Relaxed point defects in Mo2TeSe3 (P21/m)

Each is one defect in a periodic cell, named by the atoms that it adds and removes. Nearby atoms may have rearranged, and its site needn't be the most stable one. Unless it was free, the lattice is the bulk crystal's, which may come from another functional.

Mo in place of one Te atom (Mo25Se36Te11, charge -1, atomic moments summing to 2.6 μB), loosely relaxed in r2SCAN+rVV10:
72
Lattice="-11.6324 0 -0.083 -5.8162 10.0881 -0.0415 -0.1017 0 -13.5109" pbc="T T T"
Se -9.335 0.834 -12.036
Se -6.401 2.511 -11.96
Se -12.242 2.562 -12.016
Se -12.24 5.905 -11.974
Se -15.154 7.563 -11.986
Se -6.42 9.227 -11.975
Se -12.193 9.256 -12.018
Se -3.479 0.841 -11.876
Se -9.339 4.193 -11.927
Se -3.509 4.219 -11.853
Se -6.427 5.865 -11.939
Se -9.322 7.555 -11.895
Mo -11.262 0.85 -10.412
Mo -8.377 2.441 -10.354
Mo -14.173 9.304 -10.422
Mo -5.461 0.842 -10.296
Mo -2.51 2.526 -10.252
Mo -11.305 4.211 -10.323
Mo -5.499 4.195 -10.277
Mo -14.161 5.922 -10.325
Mo -8.345 5.851 -10.286
Mo -11.308 7.579 -10.319
Mo -5.49 7.564 -10.296
Mo -8.319 9.25 -10.291
Se -12.178 2.473 -8.7
Se -6.497 2.464 -8.663
Se -12.252 5.898 -8.675
Se -12.314 9.304 -8.711
Se -6.338 9.306 -8.669
Se -6.437 5.879 -8.638
Te -15.192 7.724 -8.499
Mo -9.441 0.774 -8.383
Te -3.53 0.842 -8.396
Te -9.366 4.055 -8.443
Te -3.544 4.218 -8.396
Te -9.354 7.551 -8.437
Te -8.199 2.509 -5.184
Te -2.371 2.53 -5.152
Te -14.01 5.896 -5.238
Te -8.191 5.883 -5.194
Te -14.02 9.274 -5.23
Te -8.186 9.251 -5.195
Se -11.092 0.845 -4.994
Se -11.113 4.209 -4.988
Se -11.114 7.573 -4.987
Se -5.294 0.845 -4.945
Se -5.298 4.205 -4.943
Se -5.3 7.565 -4.946
Mo -15.028 7.572 -3.371
Mo -9.209 0.845 -3.302
Mo -3.389 0.844 -3.288
Mo -12.061 2.524 -3.347
Mo -6.246 2.521 -3.3
Mo -9.21 4.204 -3.327
Mo -3.391 4.208 -3.288
Mo -12.066 5.89 -3.347
Mo -6.251 5.884 -3.3
Mo -9.207 7.567 -3.33
Mo -6.244 9.25 -3.307
Mo -12.063 9.252 -3.345
Se -11.146 0.842 -1.675
Se -8.217 2.532 -1.693
Se -2.402 2.526 -1.664
Se -11.14 4.206 -1.68
Se -14.039 5.89 -1.747
Se -8.224 5.885 -1.702
Se -11.135 7.569 -1.681
Se -14.034 9.244 -1.738
Se -8.218 9.248 -1.707
Se -5.315 0.839 -1.636
Se -5.318 4.202 -1.636
Se -5.322 7.565 -1.639

One Te vacancy (Mo48Se72Te23, charge -2), relaxed in r2SCAN+rVV10:
143
Lattice="11.6324 -10.0881 0.083 -11.6324 -10.0881 -0.083 -0.1017 -10.0881 -13.5109" pbc="T T T"
Se -9.364 -19.338 -12.09
Se -6.395 -21.017 -11.977
Se -6.396 -17.657 -11.977
Se -0.631 -27.736 -11.948
Se -0.588 -24.386 -11.894
Se -3.506 -22.694 -11.855
Se -0.565 -21.025 -11.88
Se -3.462 -19.336 -11.884
Se -0.565 -17.647 -11.88
Se -3.506 -15.979 -11.856
Se -0.588 -14.286 -11.894
Se -3.517 -12.62 -11.855
Se -0.631 -10.937 -11.947
Se 2.337 -26.146 -11.807
Se 5.221 -24.408 -11.828
Se 2.321 -22.738 -11.803
Se 5.224 -21.032 -11.824
Se 2.327 -19.335 -11.798
Se 8.107 -19.336 -11.783
Se 5.224 -17.64 -11.823
Se 8.115 -15.964 -11.771
Se 2.321 -15.934 -11.802
Se 5.221 -14.265 -11.827
Se 2.336 -12.526 -11.805
Mo -8.281 -17.891 -10.362
Mo 0.352 -9.247 -10.396
Mo 0.31 -26.103 -10.256
Mo -5.489 -22.663 -10.262
Mo -5.45 -19.337 -10.312
Mo -5.489 -16.01 -10.263
Mo 0.308 -12.57 -10.254
Mo -2.517 -10.922 -10.254
Mo 3.355 -10.695 -10.279
Mo -2.511 -24.377 -10.24
Mo 3.301 -24.438 -10.192
Mo 0.342 -22.718 -10.218
Mo -2.498 -21.016 -10.245
Mo 3.298 -21.04 -10.181
Mo 0.348 -19.336 -10.216
Mo 6.147 -19.336 -10.171
Mo -2.498 -17.656 -10.245
Mo 9.116 -17.661 -10.171
Mo 3.298 -17.631 -10.18
Mo 0.341 -15.953 -10.218
Mo 6.151 -15.951 -10.166
Mo -2.511 -14.296 -10.24
Mo 3.301 -14.234 -10.191
Mo -5.481 -12.633 -10.25
Se -0.595 -24.419 -8.59
Se -0.6 -21.027 -8.578
Se -6.463 -20.918 -8.625
Se -6.463 -17.755 -8.627
Se -0.6 -17.645 -8.578
Se -6.438 -14.335 -8.614
Se -0.597 -14.254 -8.589
Se -0.538 -10.841 -8.632
Se -0.537 -7.654 -8.632
Se 5.206 -21.031 -8.528
Se 5.206 -17.641 -8.528
Te -9.339 -16.206 -8.5
Se 5.195 -14.249 -8.529
Te -3.54 -22.688 -8.387
Te -3.533 -19.337 -8.4
Te -3.54 -15.985 -8.386
Te -3.517 -12.608 -8.38
Te 2.292 -12.378 -8.415
Te -3.523 -9.248 -8.387
Te 2.282 -22.76 -8.334
Te 2.288 -19.336 -8.334
Te 8.116 -15.976 -8.297
Te 2.28 -15.912 -8.332
Te -8.195 -14.304 -5.162
Te -8.191 -10.932 -5.163
Te -2.379 -21.019 -5.116
Te -2.378 -17.658 -5.117
Te 3.439 -17.652 -5.08
Te -2.377 -14.295 -5.117
Te 3.437 -14.281 -5.08
Te -2.371 -10.931 -5.12
Te 3.436 -10.916 -5.07
Te -2.369 -7.569 -5.121
Te 3.434 -7.581 -5.069
Te 9.256 -14.292 -5.034
Se 0.515 -22.701 -4.876
Se 0.515 -19.338 -4.876
Se -5.302 -15.978 -4.913
Se 0.515 -15.973 -4.876
Se -5.3 -12.614 -4.918
Se 0.52 -12.609 -4.873
Se -5.298 -9.249 -4.92
Se 0.527 -9.249 -4.873
Se 0.52 -5.889 -4.873
Se 6.334 -15.973 -4.835
Se 6.33 -12.609 -4.83
Se 6.329 -9.249 -4.83
Mo -3.399 -19.338 -3.253
Mo -3.396 -15.975 -3.253
Mo -6.251 -14.294 -3.273
Mo -9.21 -12.615 -3.302
Mo -3.394 -12.612 -3.257
Mo -6.247 -10.93 -3.276
Mo -3.392 -9.249 -3.259
Mo -3.393 -5.887 -3.258
Mo -0.433 -21.019 -3.231
Mo 2.422 -19.337 -3.218
Mo -0.433 -17.655 -3.231
Mo 5.385 -17.655 -3.194
Mo 2.421 -15.97 -3.218
Mo -0.433 -14.292 -3.23
Mo 5.381 -14.293 -3.19
Mo 2.423 -12.607 -3.21
Mo 8.236 -12.613 -3.17
Mo -0.43 -10.928 -3.23
Mo 5.382 -10.928 -3.184
Mo 2.421 -9.249 -3.193
Mo -0.429 -7.57 -3.23
Mo 5.382 -7.57 -3.184
Mo 2.423 -5.89 -3.209
Mo -0.433 -4.206 -3.23
Se -8.221 -10.932 -1.681
Se 0.494 -19.337 -1.571
Se -2.408 -17.656 -1.632
Se 3.411 -17.653 -1.598
Se -5.324 -15.973 -1.607
Se 0.496 -15.973 -1.568
Se -2.408 -14.292 -1.632
Se 3.409 -14.294 -1.59
Se -5.323 -12.611 -1.61
Se 0.493 -12.611 -1.565
Se -2.407 -10.93 -1.635
Se 3.412 -10.934 -1.579
Se -5.32 -9.249 -1.614
Se 0.488 -9.249 -1.558
Se -2.406 -7.568 -1.635
Se 3.411 -7.564 -1.58
Se -5.322 -5.887 -1.611
Se 0.493 -5.886 -1.564
Se -2.407 -4.207 -1.632
Se 3.409 -4.203 -1.59
Se 0.496 -2.524 -1.569
Se 6.308 -12.614 -1.523
Se 9.224 -10.931 -1.549
Se 6.31 -9.249 -1.519

One Se vacancy (Mo48Se71Te24, charge -2), relaxed in r2SCAN+rVV10:
143
Lattice="11.6324 -10.0881 0.083 -11.6324 -10.0881 -0.083 -0.1017 -10.0881 -13.5109" pbc="T T T"
Se -6.393 -17.62 -12.069
Se -6.408 -21.02 -11.98
Se -9.325 -19.339 -11.969
Se -0.566 -27.74 -11.887
Se -3.492 -26.051 -11.862
Se -0.577 -24.38 -11.89
Se 5.234 -24.341 -11.924
Se -3.511 -22.684 -11.863
Se -0.617 -21.004 -11.899
Se 5.226 -20.999 -11.87
Se -3.594 -19.319 -11.852
Se -0.606 -17.655 -11.915
Se 5.23 -17.648 -11.856
Se -3.487 -15.948 -11.943
Se -0.599 -14.296 -11.906
Se 5.229 -14.291 -11.86
Se -3.494 -12.597 -11.889
Se 2.294 -12.635 -11.855
Se -0.58 -10.924 -11.898
Se 2.352 -26.11 -11.833
Se 2.297 -22.691 -11.848
Se 2.299 -19.333 -11.835
Se 8.138 -19.325 -11.785
Se 2.303 -15.982 -11.841
Mo -8.199 -17.8 -10.365
Mo -5.464 -15.968 -10.433
Mo 3.329 -24.368 -10.257
Mo -5.498 -22.686 -10.285
Mo -2.545 -20.994 -10.258
Mo -5.699 -19.28 -10.334
Mo -2.542 -17.608 -10.284
Mo -2.534 -14.298 -10.272
Mo -5.473 -12.599 -10.31
Mo -2.506 -10.925 -10.256
Mo 3.284 -10.944 -10.255
Mo 0.368 -26.066 -10.24
Mo -2.507 -24.367 -10.243
Mo 0.33 -22.681 -10.235
Mo 3.295 -21.016 -10.223
Mo 0.319 -19.327 -10.242
Mo 6.153 -19.331 -10.197
Mo 3.295 -17.654 -10.217
Mo 9.134 -17.65 -10.162
Mo 0.325 -15.981 -10.247
Mo 6.154 -15.966 -10.193
Mo 3.292 -14.301 -10.223
Mo 0.328 -12.623 -10.243
Mo 0.37 -9.249 -10.237
Se -6.405 -14.351 -8.705
Se -0.582 -24.382 -8.59
Se -6.485 -20.976 -8.637
Se -0.641 -20.993 -8.592
Se 5.202 -21.028 -8.564
Se -0.653 -17.65 -8.61
Se 5.202 -17.651 -8.556
Se -0.638 -14.307 -8.601
Se 5.195 -14.28 -8.558
Se -0.593 -10.926 -8.598
Se -0.574 -7.562 -8.592
Te -3.706 -19.261 -8.46
Te -9.203 -16.057 -8.514
Te -3.551 -22.666 -8.399
Te 2.292 -22.722 -8.377
Te 2.27 -19.34 -8.364
Te -3.657 -16.004 -8.431
Te 2.266 -15.977 -8.362
Te -3.542 -12.619 -8.412
Te 2.276 -12.611 -8.374
Te 2.382 -9.257 -8.354
Te 8.103 -19.335 -8.313
Te 8.106 -15.963 -8.311
Te -8.187 -14.298 -5.169
Te -8.19 -10.93 -5.168
Te -2.381 -21.013 -5.123
Te -2.38 -17.657 -5.124
Te 3.44 -17.656 -5.08
Te -2.379 -14.297 -5.121
Te 3.439 -14.294 -5.077
Te -2.375 -10.934 -5.121
Te 3.443 -10.932 -5.075
Te -2.372 -7.57 -5.125
Te 3.454 -7.57 -5.077
Te 9.256 -14.292 -5.043
Se 0.518 -22.701 -4.884
Se 0.516 -19.338 -4.88
Se -5.297 -15.978 -4.911
Se 0.516 -15.974 -4.877
Se -5.298 -12.615 -4.918
Se 0.517 -12.613 -4.875
Se -5.299 -9.251 -4.92
Se 0.522 -9.252 -4.878
Se 0.523 -5.889 -4.884
Se 6.333 -15.975 -4.836
Se 6.331 -12.61 -4.834
Se 6.334 -9.249 -4.825
Mo -3.394 -19.337 -3.252
Mo -3.393 -15.976 -3.254
Mo -6.248 -14.294 -3.273
Mo -9.208 -12.614 -3.307
Mo -3.392 -12.612 -3.256
Mo -6.249 -10.932 -3.277
Mo -3.393 -9.251 -3.261
Mo -3.392 -5.887 -3.263
Mo -0.433 -21.02 -3.239
Mo 2.422 -19.34 -3.22
Mo -0.433 -17.655 -3.235
Mo 5.385 -17.658 -3.193
Mo 2.419 -15.977 -3.216
Mo -0.433 -14.294 -3.232
Mo 5.384 -14.293 -3.191
Mo 2.421 -12.613 -3.213
Mo 8.239 -12.611 -3.177
Mo -0.433 -10.93 -3.233
Mo 5.384 -10.931 -3.185
Mo 2.425 -9.25 -3.215
Mo -0.429 -7.568 -3.238
Mo 5.388 -7.569 -3.179
Mo 2.426 -5.888 -3.22
Mo -0.43 -4.207 -3.241
Se -8.224 -10.933 -1.682
Se 0.493 -19.339 -1.574
Se -2.403 -17.656 -1.632
Se 3.41 -17.659 -1.597
Se -5.319 -15.972 -1.605
Se 0.494 -15.975 -1.567
Se -2.405 -14.293 -1.632
Se 3.409 -14.296 -1.593
Se -5.322 -12.611 -1.611
Se 0.491 -12.612 -1.568
Se -2.407 -10.929 -1.633
Se 3.409 -10.931 -1.59
Se 9.229 -10.932 -1.553
Se -5.321 -9.251 -1.614
Se 0.494 -9.249 -1.571
Se -2.404 -7.569 -1.64
Se 3.409 -7.568 -1.591
Se -5.319 -5.887 -1.616
Se 0.496 -5.887 -1.575
Se -2.403 -4.205 -1.641
Se 3.409 -4.205 -1.597
Se 0.495 -2.525 -1.577
Se 6.314 -12.613 -1.526
Se 6.313 -9.252 -1.519
